Relaxed structures from a DFT study of interstitial Ta in GaAlAs2 (P-4m2)

They can include metastable forms and reference structures, such as a clean host or a free molecule. Learned potentials proposed many of the starting structures, and made any amorphous part.

A periodic cell (Al12As24Ga12Ta, charge +4, net moment 1 μB), relaxed in HSE06:
49
Lattice="-4.0142 -8.0284 -5.6691 4.0142 -8.0284 5.6691 -8.0284 4.0142 5.6691" pbc="T T T"
Al -6.15 -5.906 -2.858
Ta -4.007 -8.032 -2.848
As -2.02 -12.078 -1.409
As -6.037 -8.027 -1.395
As -1.999 -8.032 -1.357
As -6.036 -3.996 -1.401
As -2.04 -3.993 -1.41
Ga -4.024 -12.032 0.001
Ga -8.044 -3.994 -0.001
Ga -4.04 -4.032 0.002
Ga -4.01 -8.041 0.206
As -0.014 -13.981 1.424
As -7.976 -5.997 1.402
As -4.011 -5.987 1.449
As -0.01 -2.062 1.428
As -7.987 -2.001 1.388
As -4.05 -2.004 1.368
As -4.015 -10.085 1.457
As -0.01 -10.038 1.463
As -0.002 -6.016 1.455
Al -6.035 -10.035 2.835
Al -9.913 -6.124 2.823
Al -2.146 -2.127 2.829
Al -6.012 -2.024 2.825
Al -9.923 -1.909 2.8
Al -2.021 -10.026 2.861
Al -6.004 -6.035 2.856
Al -2.014 -6.035 2.856
As -6.005 -12.043 4.234
As -5.977 -8.045 4.238
As -2.009 -8.03 4.242
As 1.972 -8.035 4.231
As -5.983 -4.018 4.224
As -6.006 0.014 4.192
As -2.006 -4.044 4.268
Ga -7.996 -7.834 5.53
Ga -8.014 -0.187 5.53
Ga -3.987 -8.009 5.67
Ga -0.019 -8.024 5.65
Ga -4.009 -4.036 5.677
Ga -7.841 -4.015 5.761
Ga -4.164 -0.007 5.767
As -0.041 -6.024 7.046
As -4.016 -6.025 7.079
As -3.998 -2.031 7.078
Al -5.988 -6.022 8.488
Al -2.027 -5.997 8.474
Al -5.986 -2.018 8.491
Ga -4.024 -4.01 11.183

A periodic cell (Al12As24Ga12Ta, charge +3, net moment 2 μB), relaxed in HSE06:
49
Lattice="-4.0142 -8.0284 -5.6691 4.0142 -8.0284 5.6691 -8.0284 4.0142 5.6691" pbc="T T T"
Al -6.019 -6.125 -2.867
Al -2.036 -10.222 -2.684
Al -1.949 -5.875 -2.709
As -5.85 -4.046 -1.573
As -2.002 -8.035 -1.482
As -6.046 -8.052 -1.401
As -1.976 -3.914 -1.357
As -1.995 -12.189 -1.338
Ga -7.739 -4.029 -0.142
Ga -4.047 -8.062 -0.015
Ga -3.988 -4.039 0.046
Ta -10.023 -4.038 1.315
As 0.063 -14.103 1.412
As -4.01 -10.061 1.402
As -0.005 -10.041 1.376
As -4.016 -6.066 1.397
As -0.028 -6.055 1.392
As -8.072 -6.017 1.409
As -8.027 -2.042 1.375
As -4.013 -2.025 1.422
As 0.013 -2.012 1.431
Al -5.994 -10.033 2.833
Al -2.003 -10.002 2.782
Al -6.012 -6.01 2.823
Al -2.02 -6.046 2.825
Al -6.004 -2.062 2.844
Al -2.031 -2.012 2.868
As 1.845 -8.041 4.146
As -6.019 -8.03 4.207
As -2.029 -8.045 4.234
As -5.982 -4.041 4.24
As -1.999 -4.041 4.217
As -6.019 -0.044 4.228
As -6.013 -12.073 4.286
Ga 3.75 -8.08 5.547
Ga -4.033 -8.01 5.627
Ga -7.973 -4.026 5.628
Ga -7.963 -8.032 5.659
Ga -0.078 -8.044 5.702
Ga -3.975 -4.036 5.66
Ga -0.042 -4.037 5.679
Ga -4.051 -0.056 5.666
Ga -7.967 -0.036 5.674
As -3.986 -6.036 7.083
As -0.002 -6.029 7.093
As -3.986 -2.044 7.097
Al -6.015 -6.037 8.429
Al -6.026 -2.018 8.428
Al -2.001 -6.078 8.512

A periodic cell (Al12As24Ga12Ta, charge +2, net moment 3 μB), relaxed in HSE06:
49
Lattice="-4.0142 -8.0284 -5.6691 4.0142 -8.0284 5.6691 -8.0284 4.0142 5.6691" pbc="T T T"
Al -6.003 -6.103 -2.86
Al -1.994 -10.227 -2.695
Al -1.97 -5.864 -2.704
As -1.996 -8.036 -1.477
As -5.886 -4.041 -1.532
As -6.036 -8.052 -1.416
As -2.004 -12.182 -1.334
As -1.978 -3.911 -1.339
Ga -7.832 -4.049 -0.165
Ga -4.03 -8.054 -0.026
Ga -3.995 -4.036 0.053
As 0.064 -14.076 1.432
As -4.013 -10.05 1.399
As -0.001 -10.046 1.381
As -8.062 -6.051 1.417
As -4.015 -6.065 1.409
As -0.018 -6.049 1.396
Ta -10.022 -4.035 1.353
As -8.045 -2.033 1.396
As -4.017 -2.023 1.432
As 0.034 -2.008 1.445
Al -6.013 -10.034 2.813
Al -2.004 -10.016 2.788
Al -6.019 -6.021 2.821
Al -2.012 -6.047 2.828
Al -6.024 -2.057 2.838
Al -2.011 -2.013 2.854
As -6.034 -12.069 4.211
As -2.024 -8.052 4.235
As -6.023 -8.04 4.204
As 1.877 -8.045 4.164
As -5.992 -4.043 4.234
As -1.998 -4.037 4.22
As -6.023 -0.038 4.221
Ga 3.829 -8.053 5.52
Ga -4.04 -8.034 5.629
Ga -7.986 -4.028 5.632
Ga -4.043 -0.042 5.646
Ga -0.059 -8.051 5.692
Ga -7.97 -8.047 5.663
Ga -3.986 -4.042 5.656
Ga -0.039 -4.042 5.69
Ga -7.963 -0.016 5.688
As -3.992 -6.05 7.072
As 0.008 -6.046 7.094
As -3.999 -2.036 7.072
Al -6.013 -6.039 8.44
Al -6.022 -2.021 8.441
Al -1.998 -6.076 8.494

A periodic cell (Al12As24Ga12Ta, charge +1, net moment 2 μB), relaxed in HSE06:
49
Lattice="-4.0142 -8.0284 -5.6691 4.0142 -8.0284 5.6691 -8.0284 4.0142 5.6691" pbc="T T T"
Al -6.002 -6.089 -2.851
Al -2.014 -10.232 -2.695
Al -1.957 -5.856 -2.711
As -1.984 -8.033 -1.508
As -5.931 -4.038 -1.497
As -6.043 -8.045 -1.412
As -1.992 -12.183 -1.32
As -1.994 -3.92 -1.317
Ga -7.939 -4.012 -0.204
Ga -4.005 -8.055 -0.056
Ga -4.019 -4.035 0.065
Ta -10.047 -4.03 1.335
As 0.002 -10.051 1.384
As -4.001 -10.04 1.383
As -4.027 -6.074 1.411
As -0.009 -6.051 1.403
As -8.091 -6.04 1.44
As -8.057 -2.008 1.426
As -4.028 -2.023 1.449
As 0.071 -14.066 1.478
As 0.026 -2.037 1.51
Al -6.009 -10.015 2.774
Al -2.001 -10.029 2.793
Al -6.043 -6.022 2.818
Al -2.014 -6.047 2.822
Al -6.045 -2.035 2.848
Al -2.017 -2.019 2.872
As -6.04 -12.059 4.087
As -2.008 -8.053 4.228
As 1.927 -8.059 4.182
As -6.027 -8.044 4.198
As -6.003 -4.036 4.231
As -2.014 -4.046 4.235
As -6.038 -0.019 4.23
Ga -4.036 -8.061 5.616
Ga -8.002 -4.029 5.631
Ga -7.962 -8.075 5.684
Ga -0.031 -8.064 5.681
Ga -4.006 -4.047 5.666
Ga -0.034 -4.049 5.69
Ga -7.979 0.007 5.712
Ga -4.053 -0.004 5.652
As -4.008 -6.073 7.053
As 0.013 -6.062 7.085
As -4.01 -2.018 7.054
Al -6.012 -6.053 8.451
Al -2.007 -6.087 8.461
Al -6.013 -2.028 8.458
Ga -4.111 -4.073 11.172

A periodic cell (Al12As24Ga12Ta, net moment 1 μB), relaxed in HSE06:
49
Lattice="-4.0142 -8.0284 -5.6691 4.0142 -8.0284 5.6691 -8.0284 4.0142 5.6691" pbc="T T T"
Al -5.995 -6.08 -2.865
Al -1.964 -5.836 -2.752
Al -2.006 -10.249 -2.742
As -1.973 -8.031 -1.548
As -5.945 -4.042 -1.482
As -6.039 -8.049 -1.432
As -1.994 -12.163 -1.304
As -1.983 -3.937 -1.299
Ga -3.986 -8.059 -0.085
Ga -7.931 -4.011 -0.147
Ga -4.011 -4.029 0.063
Ta -10.027 -4.032 1.296
As -4.005 -10.029 1.385
As 0.006 -10.03 1.395
As -8.101 -6.107 1.443
As -4.022 -6.08 1.399
As 0.002 -6.073 1.407
As -8.074 -1.943 1.433
As 0.08 -14.023 1.479
As 0.039 -2.084 1.505
As -4.031 -2.02 1.454
Al -6.015 -10.033 2.785
Al -2.006 -10.032 2.803
Al -6.053 -6.035 2.792
Al -2.01 -6.048 2.816
Al -6.062 -2.028 2.832
Al -2 -2.027 2.852
As -6.057 -12.055 4.096
As 1.942 -8.057 4.205
As -6.033 -8.041 4.192
As -2.019 -8.047 4.234
As -6.003 -4.041 4.208
As -2.011 -4.046 4.235
As -6.032 -0.021 4.222
Ga 3.911 -8.086 5.57
Ga -4.055 -8.036 5.622
Ga -8.007 -4.032 5.613
Ga -4.052 -0.027 5.646
Ga -7.96 -8.053 5.698
Ga -0.033 -8.064 5.678
Ga -0.032 -4.051 5.703
Ga -4.011 -4.045 5.663
Ga -7.961 -0.017 5.723
As -4.019 -6.057 7.056
As -0.003 -6.069 7.094
As -4.014 -2.028 7.054
Al -6.011 -6.058 8.478
Al -2.02 -6.065 8.476
Al -6.007 -2.02 8.481

A periodic cell (Al12As24Ga12Ta, charge -1), relaxed in HSE06:
49
Lattice="-4.0142 -8.0284 -5.6691 4.0142 -8.0284 5.6691 -8.0284 4.0142 5.6691" pbc="T T T"
Al -5.984 -6.054 -2.85
Al -1.989 -5.891 -2.755
Al -2.018 -10.148 -2.738
As -1.981 -8.004 -1.465
As -5.95 -4.025 -1.456
As -6.026 -8.04 -1.435
As -2.01 -12.099 -1.33
As -1.976 -3.956 -1.327
Ga -3.993 -8.034 -0.051
Ga -7.932 -4.002 -0.111
Ga -3.992 -4.016 0.063
Ta -10.027 -4.009 1.316
As -4.021 -10.012 1.413
As 0.008 -10.013 1.419
As -4.035 -6.051 1.431
As 0.009 -6.039 1.415
As -8.069 -1.923 1.435
As 0.055 -13.978 1.48
As -8.102 -6.106 1.464
As 0.027 -2.056 1.481
As -4.027 -2.008 1.464
Al -6.028 -10.033 2.818
Al -2.01 -10.018 2.821
Al -6.074 -6.024 2.819
Al -2.005 -6.021 2.824
Al -6.071 -2.004 2.836
Al -1.98 -2.018 2.85
As -6.045 -12.053 4.12
As -6.036 -8.03 4.217
As -2.012 -8.021 4.238
As 1.956 -8.032 4.203
As -6.01 -4.018 4.224
As -6.024 -0.001 4.231
As -2.012 -4.026 4.256
Ga -4.047 -8.027 5.638
Ga 3.929 -8.034 5.579
Ga -8.01 -4.012 5.646
Ga -0.017 -8.052 5.68
Ga -7.988 -8.027 5.701
Ga -4.016 -4.022 5.682
Ga -0.02 -4.032 5.718
Ga -7.969 0.011 5.719
Ga -4.034 0.006 5.65
As 0.005 -6.063 7.102
As -4.014 -6.041 7.066
As -4.013 -1.997 7.061
Al -6.004 -6.049 8.492
Al -2.009 -6.042 8.485
Al -6.006 -1.981 8.489

A periodic cell (Al12As24Ga12Ta, charge +5), relaxed in HSE06:
49
Lattice="-4.0142 -8.0284 -5.6691 4.0142 -8.0284 5.6691 -8.0284 4.0142 5.6691" pbc="T T T"
Ta -4.019 -8.029 -2.85
Al -6.164 -5.882 -2.841
As -2.034 -12.091 -1.407
As -6.037 -8.016 -1.416
As -1.985 -8.026 -1.426
As -6.03 -3.981 -1.393
As -2.046 -3.965 -1.399
Ga -8.043 -3.994 -0.001
Ga -4.041 -4.023 0.014
Ga -4.009 -8.03 0.207
As -0.001 -14.024 1.413
As -4.009 -10.074 1.45
As -7.971 -5.996 1.399
As -4.014 -5.983 1.45
As -7.987 -2.004 1.39
As -4.059 -2.001 1.386
As -0.009 -2.034 1.412
As -0.019 -10.056 1.478
As -0.011 -6.005 1.474
Al -6.026 -10.028 2.831
Al -9.908 -6.146 2.827
Al -2.155 -2.141 2.837
Al -6.023 -2.024 2.834
Al -9.899 -1.876 2.824
Al -2.028 -10.01 2.872
Al -6.008 -6.061 2.865
Al -2.024 -6.039 2.866
As -5.982 -12.042 4.216
As 1.949 -8.03 4.221
As -6.006 -4.031 4.209
As -5.993 0.023 4.182
As -5.962 -8.062 4.251
As -2.003 -8.024 4.254
As -2.014 -4.048 4.273
Ga -7.996 -7.813 5.501
Ga -8.008 -0.217 5.5
Ga -3.978 -8.008 5.679
Ga -0.022 -8.024 5.665
Ga -4.026 -4.053 5.664
Ga -0.022 -3.997 5.674
Ga -7.787 -4.019 5.828
Ga -4.217 -0.029 5.822
As -0.036 -6.018 7.044
As -4.011 -6.025 7.079
As -3.985 -2.062 7.078
Al -5.98 -6.013 8.481
Al -2.023 -5.992 8.464
Al -5.977 -2.019 8.483
Ga -4.019 -4.016 11.112

A periodic cell (Al12As24Ga12Ta, charge +4, net moment 1 μB), relaxed in DD-RSH-CAM:
49
Lattice="-4.0142 -8.0284 -5.6691 4.0142 -8.0284 5.6691 -8.0284 4.0142 5.6691" pbc="T T T"
Al -6.146 -5.914 -2.858
Ta -4.006 -8.032 -2.85
As -2.023 -12.082 -1.417
As -6.041 -8.027 -1.389
As -1.988 -8.034 -1.363
As -6.039 -3.999 -1.413
As -2.04 -3.987 -1.416
Ga -8.046 -3.994 -0.005
Ga -4.042 -4.033 -0.003
Ga -4.003 -8.04 0.206
As -0.013 -13.982 1.427
As -7.974 -5.989 1.411
As -0.011 -2.067 1.422
As -7.989 -2.004 1.398
As -4.052 -2.011 1.381
As -4.018 -10.086 1.468
As -0.012 -10.041 1.472
As -4.016 -5.982 1.454
As -0.005 -6.011 1.471
Al -6.037 -10.035 2.836
Al -9.917 -6.122 2.823
Al -2.142 -2.117 2.83
Al -6.016 -2.019 2.831
Al -9.928 -1.909 2.805
Al -2.023 -10.022 2.863
Al -6.004 -6.048 2.861
Al -2.022 -6.035 2.857
As -6.004 -12.041 4.227
As -5.966 -8.054 4.24
As -2.002 -8.028 4.24
As 1.962 -8.035 4.217
As -5.997 -4.023 4.207
As -5.994 0.023 4.185
As -2.01 -4.039 4.258
Ga -7.994 -7.835 5.526
Ga -8.008 -0.192 5.522
Ga -3.98 -8.008 5.677
Ga -0.016 -8.028 5.657
Ga -4.02 -4.04 5.665
Ga -0.015 -3.999 5.67
Ga -7.842 -4.012 5.769
Ga -4.161 -0.006 5.777
As -4.013 -6.021 7.085
As -0.04 -6.021 7.051
As -3.99 -2.04 7.076
Al -5.986 -6.021 8.485
Al -2.026 -5.992 8.475
Al -5.977 -2.019 8.484
Ga -4.028 -4.007 11.175

A periodic cell (Al12As24Ga12Ta, charge +3, net moment 2 μB), relaxed in DD-RSH-CAM:
49
Lattice="-4.0142 -8.0284 -5.6691 4.0142 -8.0284 5.6691 -8.0284 4.0142 5.6691" pbc="T T T"
Al -6.018 -6.128 -2.871
Al -2.037 -10.224 -2.68
Al -1.948 -5.872 -2.707
As -5.841 -4.048 -1.59
As -2.004 -8.034 -1.486
As -6.042 -8.052 -1.405
As -1.974 -3.909 -1.361
As -1.993 -12.194 -1.341
Ga -7.729 -4.03 -0.149
Ga -4.045 -8.065 -0.013
Ga -3.989 -4.038 0.045
Ta -10.02 -4.039 1.324
As 0.067 -14.111 1.419
As -4.011 -10.064 1.412
As -0.007 -10.04 1.376
As -4.017 -6.066 1.4
As -0.031 -6.055 1.399
As -8.075 -6.014 1.416
As -8.03 -2.046 1.377
As -4.014 -2.026 1.43
As 0.016 -2.006 1.436
Al -5.996 -10.039 2.839
Al -2.001 -10 2.781
Al -6.012 -6.01 2.821
Al -2.023 -6.047 2.826
Al -6.008 -2.063 2.842
Al -2.028 -2.01 2.866
As 1.834 -8.04 4.134
As -6.021 -8.03 4.2
As -2.029 -8.046 4.23
As -5.98 -4.042 4.235
As -2 -4.04 4.208
As -6.021 -0.044 4.222
As -6.012 -12.072 4.294
Ga 3.741 -8.079 5.541
Ga -4.035 -8.011 5.628
Ga -7.975 -4.024 5.626
Ga -7.962 -8.039 5.662
Ga -0.08 -8.044 5.704
Ga -3.974 -4.038 5.661
Ga -0.044 -4.035 5.677
Ga -4.05 -0.051 5.666
Ga -7.966 -0.033 5.677
As -3.983 -6.038 7.092
As -0.004 -6.025 7.097
As -3.983 -2.042 7.1
Al -6.018 -6.037 8.425
Al -6.025 -2.017 8.424
Al -1.999 -6.072 8.518

A periodic cell (Al12As24Ga12Ta, charge +2, net moment 3 μB), relaxed in DD-RSH-CAM:
49
Lattice="-4.0142 -8.0284 -5.6691 4.0142 -8.0284 5.6691 -8.0284 4.0142 5.6691" pbc="T T T"
Al -6.003 -6.106 -2.864
Al -1.994 -10.228 -2.692
Al -1.968 -5.863 -2.701
As -1.997 -8.036 -1.48
As -5.877 -4.041 -1.547
As -6.033 -8.052 -1.42
As -2.003 -12.186 -1.336
As -1.975 -3.907 -1.343
Ga -7.822 -4.051 -0.171
Ga -4.028 -8.057 -0.024
Ga -3.995 -4.035 0.052
As 0.067 -14.084 1.439
As -4.014 -10.053 1.409
As -0.002 -10.046 1.38
As -4.015 -6.064 1.411
As -8.064 -6.046 1.422
As -0.021 -6.049 1.402
Ta -10.021 -4.035 1.361
As -8.047 -2.038 1.397
As -4.017 -2.025 1.441
As 0.036 -2 1.448
Al -6.014 -10.039 2.818
Al -2.001 -10.014 2.786
Al -6.019 -6.021 2.819
Al -2.015 -6.048 2.828
Al -6.027 -2.058 2.837
Al -2.009 -2.011 2.852
As -6.033 -12.068 4.221
As -2.024 -8.052 4.231
As -6.025 -8.04 4.198
As 1.866 -8.045 4.152
As -5.99 -4.043 4.229
As -2 -4.036 4.211
As -6.025 -0.039 4.214
Ga 3.819 -8.052 5.515
Ga -4.041 -8.036 5.63
Ga -7.986 -4.026 5.63
Ga -4.043 -0.037 5.646
Ga -7.969 -8.053 5.665
Ga -0.062 -8.052 5.694
Ga -3.984 -4.044 5.658
Ga -0.041 -4.04 5.689
Ga -7.962 -0.013 5.691
As -3.99 -6.052 7.081
As 0.007 -6.043 7.098
As -3.997 -2.033 7.075
Al -6.015 -6.04 8.436
Al -6.022 -2.021 8.437
Al -1.996 -6.071 8.5

A periodic cell (Al12As24Ga12Ta, charge +1, net moment 2 μB), relaxed in DD-RSH-CAM:
49
Lattice="-4.0142 -8.0284 -5.6691 4.0142 -8.0284 5.6691 -8.0284 4.0142 5.6691" pbc="T T T"
Al -6.002 -6.092 -2.855
Al -2.013 -10.232 -2.692
Al -1.955 -5.856 -2.708
As -1.985 -8.032 -1.51
As -5.921 -4.039 -1.512
As -6.041 -8.044 -1.415
As -1.991 -12.187 -1.323
As -1.992 -3.916 -1.321
Ga -7.927 -4.013 -0.21
Ga -4.004 -8.058 -0.054
Ga -4.018 -4.033 0.065
Ta -10.044 -4.031 1.345
As 0.002 -10.051 1.382
As -4.002 -10.042 1.393
As -4.028 -6.074 1.413
As -0.011 -6.051 1.409
As -8.091 -6.032 1.444
As -8.058 -2.015 1.426
As 0.073 -14.077 1.482
As -4.029 -2.024 1.458
As 0.028 -2.027 1.513
Al -6.011 -10.02 2.779
Al -1.998 -10.028 2.79
Al -6.042 -6.021 2.816
Al -2.016 -6.047 2.821
Al -6.049 -2.037 2.848
Al -2.015 -2.016 2.871
As -6.041 -12.058 4.1
As -2.007 -8.053 4.222
As 1.915 -8.059 4.17
As -6.029 -8.043 4.191
As -6 -4.037 4.226
As -2.016 -4.044 4.227
As -6.04 -0.019 4.224
Ga -4.036 -8.064 5.615
Ga -8.002 -4.026 5.629
Ga -7.961 -8.082 5.686
Ga -0.034 -8.065 5.683
Ga -4.004 -4.049 5.668
Ga -0.037 -4.047 5.689
Ga -7.978 0.011 5.715
Ga -4.053 0.002 5.651
As -4.006 -6.077 7.061
As 0.011 -6.059 7.089
As -4.008 -2.015 7.056
Al -6.014 -6.053 8.448
Al -2.006 -6.082 8.466
Al -6.012 -2.027 8.454
Ga -4.124 -4.072 11.17

A periodic cell (Al12As24Ga12Ta, net moment 1 μB), relaxed in DD-RSH-CAM:
49
Lattice="-4.0142 -8.0284 -5.6691 4.0142 -8.0284 5.6691 -8.0284 4.0142 5.6691" pbc="T T T"
Al -5.996 -6.084 -2.87
Al -2.005 -10.248 -2.739
Al -1.963 -5.837 -2.75
As -1.975 -8.031 -1.549
As -5.937 -4.044 -1.496
As -6.038 -8.048 -1.435
As -1.993 -12.165 -1.306
As -1.98 -3.935 -1.303
Ga -7.922 -4.012 -0.152
Ga -3.986 -8.062 -0.083
Ga -4.011 -4.029 0.063
Ta -10.026 -4.032 1.312
As -4.006 -10.031 1.395
As 0.005 -10.03 1.394
As -8.1 -6.096 1.444
As -4.022 -6.08 1.401
As 0.001 -6.073 1.413
As -8.074 -1.953 1.43
As 0.081 -14.036 1.482
As 0.04 -2.074 1.506
As -4.032 -2.022 1.462
Al -6.016 -10.038 2.79
Al -2.004 -10.03 2.801
Al -6.052 -6.033 2.789
Al -2.012 -6.048 2.816
Al -6.065 -2.03 2.83
Al -1.999 -2.024 2.85
As -6.058 -12.055 4.111
As 1.932 -8.056 4.193
As -6.036 -8.04 4.184
As -2.018 -8.047 4.229
As -6 -4.042 4.203
As -2.013 -4.044 4.226
As -6.035 -0.022 4.215
Ga 3.899 -8.086 5.569
Ga -4.056 -8.039 5.621
Ga -8.007 -4.029 5.611
Ga -4.053 -0.02 5.646
Ga -7.958 -8.059 5.7
Ga -0.035 -8.066 5.68
Ga -4.009 -4.047 5.665
Ga -0.034 -4.049 5.702
Ga -7.96 -0.015 5.725
As -4.017 -6.061 7.064
As -0.005 -6.067 7.097
As -4.012 -2.025 7.056
Al -6.013 -6.059 8.475
Al -2.019 -6.061 8.481
Al -6.005 -2.018 8.478

A periodic cell (Al12As24Ga12Ta, charge -1), relaxed in DD-RSH-CAM:
49
Lattice="-4.0142 -8.0284 -5.6691 4.0142 -8.0284 5.6691 -8.0284 4.0142 5.6691" pbc="T T T"
Al -5.986 -6.058 -2.854
Al -1.987 -5.889 -2.752
Al -2.017 -10.15 -2.735
As -1.983 -8.005 -1.469
As -5.942 -4.027 -1.471
As -6.026 -8.04 -1.439
As -2.007 -12.102 -1.332
As -1.971 -3.952 -1.33
Ga -7.922 -4.003 -0.116
Ga -3.992 -8.036 -0.049
Ga -3.99 -4.016 0.062
Ta -10.026 -4.009 1.332
As -4.022 -10.013 1.422
As 0.008 -10.014 1.418
As -4.035 -6.051 1.434
As 0.007 -6.039 1.421
As -8.069 -1.934 1.434
As 0.056 -13.992 1.483
As -8.102 -6.093 1.464
As -4.027 -2.011 1.472
As 0.028 -2.044 1.483
Al -6.029 -10.038 2.824
Al -2.008 -10.016 2.819
Al -6.074 -6.022 2.817
Al -2.007 -6.021 2.824
Al -6.073 -2.007 2.835
Al -1.979 -2.015 2.849
As -6.044 -12.052 4.136
As -6.039 -8.029 4.209
As -2.012 -8.021 4.234
As 1.945 -8.031 4.191
As -6.007 -4.018 4.22
As -2.013 -4.024 4.248
As -6.025 -0.002 4.224
Ga -4.048 -8.031 5.637
Ga 3.916 -8.034 5.578
Ga -8.01 -4.01 5.643
Ga -0.019 -8.054 5.682
Ga -7.986 -8.034 5.703
Ga -4.014 -4.024 5.683
Ga -0.022 -4.029 5.717
Ga -7.966 0.015 5.722
Ga -4.035 0.012 5.65
As 0.002 -6.061 7.106
As -4.011 -6.045 7.073
As -4.01 -1.994 7.064
Al -6.006 -6.049 8.489
Al -2.008 -6.037 8.491
Al -6.004 -1.98 8.485

A periodic cell (Al12As24Ga12Ta, charge +5), relaxed in DD-RSH-CAM:
49
Lattice="-4.0142 -8.0284 -5.6691 4.0142 -8.0284 5.6691 -8.0284 4.0142 5.6691" pbc="T T T"
Ta -4.019 -8.029 -2.85
Al -6.162 -5.884 -2.842
As -2.035 -12.092 -1.413
As -6.042 -8.015 -1.416
As -1.979 -8.025 -1.428
As -6.03 -3.981 -1.399
As -2.046 -3.964 -1.403
Ga -8.042 -3.996 -0.001
Ga -4.041 -4.021 0.014
Ga -4.008 -8.031 0.207
As -0.001 -14.02 1.415
As -7.969 -5.995 1.408
As -7.987 -2.004 1.395
As -4.06 -2 1.394
As -0.009 -2.041 1.41
As -4.009 -10.076 1.458
As -0.021 -10.06 1.483
As -4.015 -5.98 1.454
As -0.013 -6.001 1.482
Al -6.027 -10.03 2.831
Al -9.911 -6.144 2.827
Al -2.151 -2.138 2.837
Al -6.024 -2.024 2.837
Al -9.9 -1.876 2.825
Al -2.028 -10.01 2.873
Al -6.006 -6.063 2.867
Al -2.026 -6.039 2.866
As -5.979 -12.041 4.211
As -5.961 -8.065 4.246
As -2.002 -8.023 4.249
As 1.945 -8.03 4.214
As -6.012 -4.032 4.204
As -5.988 0.025 4.174
As -2.015 -4.048 4.267
Ga -7.997 -7.82 5.502
Ga -8.004 -0.215 5.499
Ga -3.978 -8.007 5.68
Ga -0.022 -8.025 5.665
Ga -4.029 -4.055 5.662
Ga -0.022 -3.996 5.673
Ga -7.794 -4.018 5.83
Ga -4.213 -0.027 5.821
As -0.035 -6.017 7.048
As -4.012 -6.026 7.086
As -3.984 -2.064 7.08
Al -5.982 -6.013 8.48
Al -2.021 -5.99 8.463
Al -5.975 -2.019 8.481
Ga -4.019 -4.015 11.11
